Relaxed structures: Ta3Ru on amorphous HfSiO4

The learned potential PET-MAD made the oxide and the electrode by melting and quenching. DFT then relaxed the atoms toward forces of 0.1 eV/Å.

A periodic stack of oxide and electrode (Hf19O76Ru18Si19Ta53), relaxed in r2SCAN:
185
Lattice="10.5 0 0 0 10.5 0 0 0 26.1098" pbc="T T T"
O 5.361 3.663 0.084
O 7.475 5.14 0.076
Si 6.976 3.591 0.249
Si 3.754 3.956 0.156
O 3.508 8.243 0.181
O 3.281 5.525 0.286
O 7.362 7.828 0.307
Si 2.829 9.683 0.482
O 0.044 6.12 0.744
O 6.347 0.009 0.902
Si 3.837 6.864 1.021
Si 10.353 9.952 1.131
O 5.415 6.554 1.175
O 1.462 9.581 1.424
O 3.678 0.097 1.584
O 7.656 2.971 1.563
O 3.379 3.247 1.581
O 0.269 3.506 1.739
O 9.465 8.808 1.74
O 10.399 0.846 1.976
Hf 7.504 8.824 2.033
Si 5.259 0.217 2.138
O 3.141 7.114 2.438
Hf 0.34 5.275 2.505
Hf 9.284 2.538 2.59
O 5.357 1.535 3.026
Hf 1.659 0.673 3.136
O 5.508 9.371 3.072
O 8.033 0.006 3.2
Si 3.294 3.558 3.159
O 2.208 4.752 3.329
O 7.551 7.382 3.326
O 9.324 4.462 3.637
O 2.904 2.142 3.877
O 4.574 3.998 4.09
O 0.238 1.837 4.157
O 0.892 6.675 4.196
O 8.138 2.282 4.346
Hf 3.009 6.547 4.317
O 1.49 9.889 4.44
Si 7.834 0.671 4.627
O 5 6.89 4.618
Si 7.729 7.335 4.917
Hf 4.907 1.958 4.994
Hf 5.136 8.996 5.177
O 6.377 0.506 5.289
O 9.261 7.668 5.257
O 3.906 0.194 5.367
O 7.359 5.824 5.436
Hf 8.419 4.044 5.492
Si 10.264 1.437 5.649
Si 0.066 6.839 5.582
O 9.058 0.322 5.693
O 3.218 8.15 5.672
O 6.947 8.476 5.73
O 6.454 3.389 5.809
Hf 5.34 5.237 5.859
O 3.179 5.339 6.029
O 10.178 5.353 6.147
O 9.77 2.799 6.391
Hf 2.331 9.858 6.423
O 1.024 0.97 6.514
O 0.963 7.71 6.637
Ta 3.015 6.852 7.601
Ta 3.446 3.936 7.721
Ta 6.064 3.087 7.869
Ta 0.244 4.434 7.922
Ta 1.439 1.865 8.356
Ta 8.294 9.827 8.436
Ta 4.347 1.139 8.534
Ru 8.868 2.447 8.473
Ta 0.281 8.306 8.498
Ta 5.366 8.817 8.866
Ta 5.093 5.772 9.203
Ta 7.998 4.584 9.325
Ta 2.232 10.048 9.442
Ru 0.061 6.174 9.65
Ta 6.958 1.159 9.824
Ta 8.093 7.423 9.887
Ta 2.441 4.684 10.097
Ta 2.857 7.585 10.199
Ta 10.08 0.784 10.286
Ru 0.186 3.484 10.429
Ru 2.454 2.016 10.794
Ta 5.01 3.138 10.844
Ta 4.634 10.414 11.108
Ru 8.166 2.908 11.247
Ru 7.554 9.538 11.169
Ta 0.007 8.547 11.272
Ta 5.674 7.71 11.399
Ru 6.584 5.245 11.652
Ta 9.225 5.42 11.826
Ru 3.976 5.752 12.04
Ta 1.625 0.189 12.289
Ta 1.327 6.145 12.277
Ru 3.305 8.584 12.575
Ta 10.206 2.713 12.929
Ta 9.243 0.005 12.996
Ta 2.331 3.622 13.12
Ta 6.902 1.907 13.177
Ta 3.975 1.335 13.275
Ta 8.274 7.637 13.365
Ta 6.148 9.694 13.508
Ta 5.023 4.02 13.812
Ta 5.366 6.928 14.026
Ta 7.812 4.488 14.055
Ta 0.761 8.457 14.148
Ru 2.741 6.561 14.504
Ta 10.402 5.38 14.601
Ta 0.975 0.706 14.903
Ta 3.518 9.556 14.977
Ru 8.727 1.846 15.137
Ru 5.805 1.007 15.436
Ta 8.915 9.463 15.55
Ru 0.823 3.07 15.695
Ta 3.686 2.583 15.841
Ru 5.044 5.529 16.123
Ta 8.052 6.268 16.137
Ta 6.243 8.539 16.193
Ta 6.576 3.422 16.383
Ru 0.398 7.203 16.387
Ta 2.087 5.036 16.451
Ta 3.458 7.572 16.87
Ta 1.262 9.47 17.012
Ta 9.302 3.789 17.078
Ru 10.169 1.176 17.349
Ta 7.55 0.623 17.392
Ta 4.383 10.414 17.475
Ta 2.15 1.644 17.78
Ta 8.607 8.244 17.996
Ta 4.179 4.356 18.192
Ru 5.62 1.982 18.322
Ta 6.29 6.259 18.311
Ru 6.292 8.901 18.65
O 9.581 4.16 19.204
O 9.466 7.064 19.621
Hf 10.298 2.143 19.748
O 1.875 2.201 19.816
O 7.295 5.424 19.944
Si 8.921 5.456 19.925
O 3.701 4.046 20.18
O 10.056 0.324 20.591
O 5.899 2.337 20.624
Hf 5.734 4.389 20.919
Si 2.582 3.169 20.963
O 7.384 0.137 21.131
Si 9.915 7.236 21.246
O 0.971 7.469 21.428
O 8.912 2.33 21.482
O 9.464 5.66 21.476
Si 8.868 0.639 21.612
Si 6.104 1.058 21.634
O 1.319 3.938 21.62
O 4.748 0.279 21.971
O 8.978 8.306 22.037
O 3.25 2.514 22.292
O 4.755 5.459 22.282
O 7.138 4.332 22.448
O 6.551 7.396 22.462
O 2.058 9.728 22.828
O 6.768 1.612 23.058
Hf 2.05 7.657 23.071
O 9.263 0.435 23.167
Si 5.249 6.713 23.172
Si 7.838 8.017 23.228
Hf 8.299 3.165 23.269
O 3.992 7.713 23.273
Hf 3.34 0.731 23.36
Hf 1.468 3.67 23.626
O 1.238 1.643 23.705
O 1.518 5.792 23.899
O 7.318 9.334 24.032
Hf 0.453 10.319 24.068
O 9.999 4.135 24.151
O 8.587 6.921 24.165
O 0.596 8.148 24.408
O 4.829 0.609 24.696
O 5.722 6.374 24.698
Hf 6.693 0.505 24.877
Hf 10.28 6.23 24.916
O 2.949 3.383 25.008
O 7.521 2.565 25.177
O 2.357 10.428 25.268
O 9.937 10.375 25.764
Si 6.545 6.5 26.084

A periodic stack of oxide and electrode (Hf19O76Ru18Si19Ta53), relaxed in r2SCAN:
185
Lattice="10.5 0 0 0 10.5 0 0 0 26.1131" pbc="T T T"
Si 9.529 6.765 0.054
Si 2.017 7.322 0.114
O 6.392 1.178 0.166
Hf 5.934 3.226 0.194
O 5.682 6.777 0.431
O 9.138 8.342 0.382
O 4.199 10.479 0.5
O 9.561 0.706 0.57
O 6.449 9.219 0.802
O 4.286 4.525 0.894
O 1.919 8.71 1.046
Si 5.67 0.094 1.169
Hf 2.39 0.368 1.264
O 9.238 6.115 1.549
O 2.409 6.354 1.53
Si 5.926 7.875 1.589
O 2.955 2.166 1.778
O 0.651 4.022 1.76
Hf 2.547 4.085 2.019
O 6.323 3.424 2.124
Si 9.637 0.883 2.188
O 4.559 8.207 2.357
O 7.111 7.497 2.579
O 5.695 0.382 2.747
O 0.731 0.634 2.671
O 9.137 2.329 2.684
Hf 9.449 4.316 2.662
Hf 8.934 8.138 2.681
O 8.838 10.09 2.751
Hf 2.566 7.816 2.905
O 2.924 9.878 3.284
O 5.275 5.56 3.395
Si 6.182 4.192 3.513
O 0.588 7.978 3.541
O 2.738 4.09 3.955
O 7.684 4.654 4.006
O 10.306 5.135 4.209
Hf 4.972 9.926 4.329
O 3.276 6.858 4.489
Hf 1.689 0.428 4.589
Si 4.88 6.61 4.614
O 8.884 8.101 4.684
O 5.713 3.289 4.8
O 5.478 8.101 4.812
O 1.248 2.245 5.088
Si 10.436 8.197 5.078
O 3.617 0.639 5.33
Si 2.187 3.533 5.361
O 0.559 9.622 5.568
Si 0.014 5.389 5.786
O 6.093 0.075 5.936
O 5.516 5.818 5.894
Hf 7.181 4.452 6.146
O 0.289 6.971 6.081
O 1.358 4.62 6.229
Hf 5.115 1.92 6.309
O 3.408 3.153 6.374
O 9.222 4.73 6.576
O 7.06 2.639 6.865
Ta 6.945 9.851 7.733
Ta 5.207 6.071 7.915
Ru 9.33 10.35 7.874
Ta 3.661 3.949 8.279
Ta 9.533 3.545 8.503
Ru 1.056 8.319 8.683
Ta 6.292 3.064 8.775
Ta 7.778 5.893 8.9
Ru 1.312 3.141 9.18
Ru 3.166 6.566 9.426
Ta 3.429 9.553 9.413
Ru 5.706 0.513 9.508
Ta 0.845 0.315 9.568
Ta 9.247 8.587 9.718
Ta 5.906 8.013 9.815
Ta 8.363 1.091 9.904
Ta 10.328 5.692 10.236
Ta 3.548 2.119 10.379
Ta 5.354 4.891 10.548
Ta 8.112 3.87 10.857
Ta 2.29 4.765 11.025
Ta 1.442 8.155 11.151
Ta 0.121 2.527 11.305
Ru 7.503 6.67 11.275
Ta 7.398 9.81 11.735
Ta 4.658 9.864 11.726
Ta 6.005 2.222 11.813
Ta 4.071 6.943 11.789
Ta 10.005 10.268 12.002
Ta 2.132 0.401 12.158
Ta 9.54 7.437 12.62
Ru 4.276 4.272 13.014
Ru 1.803 3.216 13.122
Ta 9.883 4.612 13.104
Ta 8.242 1.919 13.223
Ta 6.882 4.804 13.167
Ta 6.319 7.88 13.35
Ru 3.984 1.663 13.46
Ta 1.932 6.014 13.736
Ru 3.673 8.544 13.702
Ta 1 8.954 13.961
Ta 6.003 0.183 14.117
Ta 0.238 1.474 14.5
Ta 8.674 9.421 14.471
Ru 7.734 6.627 14.9
Ta 4.583 5.871 14.988
Ta 6.009 2.998 15.136
Ta 2.891 0.146 15.22
Ta 3.134 3.306 15.365
Ta 8.598 3.88 15.486
Ru 0.677 4.077 15.575
Ta 10.185 6.833 15.552
Ru 2.429 7.978 15.945
Ta 5.446 8.693 16.071
Ta 7.892 0.918 16.182
Ta 0.262 9.853 16.652
Ta 4.913 1.077 16.816
Ta 2.158 5.679 16.89
Ta 6.907 5.803 17.175
Ta 1.776 1.705 17.324
Ru 9.822 2.289 17.256
Ta 8.24 8.521 17.317
Ta 4.641 3.986 17.642
Ru 4.411 6.614 17.573
Ta 3.084 9.406 17.825
Ta 9.671 4.939 17.886
Ru 0.176 7.353 17.902
Ta 7.306 2.991 18.09
Ru 6.933 10.417 18.357
Ta 9.26 0.542 18.864
Ru 8.308 6.626 19.025
Si 3.96 1.55 19.056
O 2.279 1.717 19.4
O 4.279 3.226 19.54
Si 3.41 6.978 19.668
O 3.162 8.714 19.767
O 7.14 2.779 20.43
O 4.538 0.897 20.528
O 2.095 6.346 20.466
O 9.998 1.58 20.769
O 4.598 7.044 20.876
Hf 5.242 2.803 21.244
Hf 1.435 2.007 21.261
O 1.311 3.994 21.448
Hf 3.961 9.556 21.451
O 2.087 0.093 21.678
Si 1.381 5.577 21.692
O 8.128 10.464 21.75
Hf 8.303 1.915 21.888
O 6.915 6.048 21.956
O 5.867 9.188 21.971
O 4.835 4.655 22.107
O 10.424 6.132 22.094
Si 5.332 6.225 22.062
O 3.447 2.568 22.358
O 2.643 8.332 22.496
Si 7.357 9.309 22.567
O 6.239 1.77 22.732
O 8.315 8.052 22.804
Hf 8.654 6.102 22.939
O 8.667 3.78 23.11
O 2.391 5.779 23.06
O 1.004 1.668 23.327
O 4.699 6.97 23.402
Si 3.075 7.215 23.645
Hf 1.769 10.07 23.609
O 3.895 10.372 23.55
Hf 3.676 3.884 23.767
O 8.595 1.458 24.071
Hf 5.483 0.713 24.243
O 10.405 9.646 24.153
O 7.086 9.838 24.16
Si 8.802 3.005 24.566
Si 1.127 2.317 24.819
O 5.347 4.805 24.844
O 2.336 8.251 24.78
O 4.651 2.421 24.886
O 8.735 6.15 24.919
O 2.185 3.508 24.976
Hf 8.905 10.064 25.234
O 10.258 3.047 25.256
O 3.256 6.325 25.354
O 1.666 0.92 25.551
O 7.736 3.53 25.646
O 0.599 6.666 25.817
Si 4.646 5.724 25.975

A periodic stack of oxide and electrode (Hf19O76Ru18Si19Ta53), relaxed in r2SCAN:
185
Lattice="10.5 0 0 0 10.5 0 0 0 26.3657" pbc="T T T"
O 9.5 3.377 0.032
O 4.005 9.502 0.019
O 2.009 2.737 0.496
Si 8.934 8.612 0.46
O 1.452 0.016 0.75
Hf 7.708 3.832 0.705
O 5.583 7.247 0.694
O 8.75 10.209 0.776
O 4.263 1.4 1.088
Hf 0.39 4.079 1.157
O 2.741 7.534 1.321
O 7.247 1.874 1.641
O 8.716 7.643 1.717
Hf 4.814 8.711 1.823
Si 7.72 0.317 1.872
O 5.889 4.201 1.946
O 6.422 9.85 1.868
Hf 2.166 1.339 1.989
O 8.955 4.713 2.099
O 0.449 2.473 2.537
O 0.734 5.918 2.462
Si 2.112 6.8 2.639
Hf 5.309 2.305 2.673
O 3.322 9.977 2.685
Hf 9.142 6.383 3.205
O 8.597 0.269 3.307
O 3.387 2.637 3.302
O 3.288 5.865 3.271
Hf 5.334 5.518 3.445
O 5.243 7.715 3.497
O 1.605 8.108 3.538
O 7.213 6.16 3.736
O 1.306 0.392 3.808
O 5.659 0.886 3.923
Si 2.293 9.569 3.896
O 8.723 8.25 4.326
Hf 10.279 1.919 4.422
O 5.793 3.619 4.435
Si 8.677 9.83 4.65
O 8.459 2.72 4.699
O 0.972 3.492 4.939
Hf 6.691 7.725 5.09
O 3.166 9.37 5.219
Hf 2.919 3.281 5.258
O 9.411 5.773 5.265
Si 7.066 3.136 5.428
O 5.202 6.121 5.534
O 9.806 0.083 5.551
O 7.305 9.788 5.555
Hf 5.081 0.177 5.702
O 3.595 1.53 5.922
O 2.838 5.152 6.002
Hf 0.741 5.372 6.151
O 1.453 7.273 6.198
Hf 3.541 7.365 6.152
O 5.234 8.66 6.186
O 6.445 1.897 6.287
O 7.327 4.448 6.387
O 7.482 6.87 6.715
Si 8.597 5.558 6.846
O 9.756 4.223 7.215
Ta 0.259 0.204 7.585
Ta 5.631 5.432 7.611
Ta 7.903 9.848 7.78
Ta 3.111 1.602 7.908
Ta 2.785 4.526 8.171
Ta 1.291 7.481 8.207
Ta 6.309 1.49 8.302
Ta 0.422 2.959 8.279
Ru 2.427 9.736 8.318
Ta 5.149 9.34 8.427
Ru 4.144 7.031 8.792
Ru 4.897 3.426 9.042
Ta 7.307 7.4 8.957
Ta 10.046 5.8 9.072
Ta 8.991 1.431 9.45
Ta 7.907 4.119 9.585
Ta 9.804 8.955 9.754
Ta 4.248 0.603 10.441
Ta 1.121 0.822 10.386
Ta 7.138 10.149 10.488
Ta 5.566 5.577 10.614
Ta 2.235 8.682 10.636
Ta 3.01 3.027 10.787
Ta 2.614 5.75 10.757
Ta 0.132 3.702 11.04
Ta 6.208 2.592 11.227
Ru 8.148 7.375 11.268
Ta 5.113 8.449 11.368
Ta 0.243 6.46 11.903
Ta 8.766 1.629 12.26
Ta 7.883 4.69 12.253
Ta 2.893 10.426 12.747
Ru 1.042 1.971 12.757
Ta 0.143 9.26 12.818
Ta 5.759 0.427 12.933
Ta 2.962 7.431 12.924
Ru 5.046 4.631 12.995
Ru 3.968 2.274 13.187
Ru 6.232 6.891 13.196
Ta 7.681 9.221 13.293
Ta 2.366 4.451 13.44
Ta 8.778 6.761 13.87
Ta 10.036 4.018 13.98
Ta 6.775 2.622 14.213
Ru 4.872 8.954 14.232
Ru 9.74 0.869 14.618
Ta 0.951 6.752 14.739
Ta 1.742 1.915 15.147
Ta 4.052 6.446 15.086
Ta 2.089 9.268 15.17
Ta 6.932 5.066 15.28
Ru 4.289 0.822 15.566
Ru 4.17 3.627 15.631
Ta 9.283 8.77 15.662
Ta 7.041 0.296 15.83
Ru 6.729 7.662 15.802
Ru 9.588 5.516 16.209
Ta 9.016 2.752 16.284
Ta 1.748 4.638 16.337
Ta 4.762 8.925 16.887
Ta 10.376 0.327 17.131
Ta 6.101 2.658 17.093
Ta 4.952 5.417 17.3
Ru 2.863 7.029 17.26
Ta 0.562 7.926 17.393
Ru 2.342 10.134 17.472
Ta 3.143 2.093 17.567
Ta 8.223 6.664 17.77
Ta 7.516 9.336 18.13
Ru 8.177 1.4 18.163
Ru 5.177 0.612 18.299
O 0.591 4.445 19.369
O 2.965 3.227 19.481
O 8.706 6.022 19.695
O 8.756 3.365 19.978
Si 9.637 4.719 20.061
O 7.23 9.436 20.122
Hf 4.671 2.314 20.314
Si 1.86 4.082 20.338
O 5.331 0.455 20.673
O 6.269 3.272 20.848
Hf 7.784 7.644 20.938
O 7.947 1.174 20.972
O 2.491 5.43 20.964
Si 7.777 2.77 21.129
Si 6.797 0.081 21.416
O 1.467 3.094 21.549
O 10.014 4.906 21.602
O 6.195 6.8 21.745
O 2.449 7.963 21.758
Si 2.448 6.431 22.247
O 9.28 7.309 22.225
O 3.933 2.628 22.444
O 7.367 9.303 22.409
O 2.055 0.791 22.499
O 8.154 3.209 22.629
Si 2.283 2.36 22.738
Si 9.988 5.976 22.801
Hf 2.843 9.526 22.88
O 6.297 0.878 22.98
O 3.876 6.138 23.05
Si 5.494 6.236 23.085
O 1.085 6.161 23.152
O 6.193 4.772 23.387
O 4.693 9.227 23.404
Si 7.719 4.208 23.821
O 8.938 5.3 23.912
Hf 5.226 2.436 24.125
O 1.822 3.032 24.136
Hf 6.39 9.605 24.13
O 6.006 7.165 24.381
O 1.984 8.903 24.433
O 3.761 1.149 24.762
O 7.125 3.219 25.014
O 4.07 3.698 25.241
O 6.001 0.602 25.539
Si 2.455 3.647 25.526
O 7.657 8.318 25.737
Si 6.649 6.965 25.908
Si 4.448 0.522 26.084
O 1.591 4.926 26.069
O 7.395 5.591 26.135
O 10.367 8.3 26.204
Hf 1.774 8.801 26.336
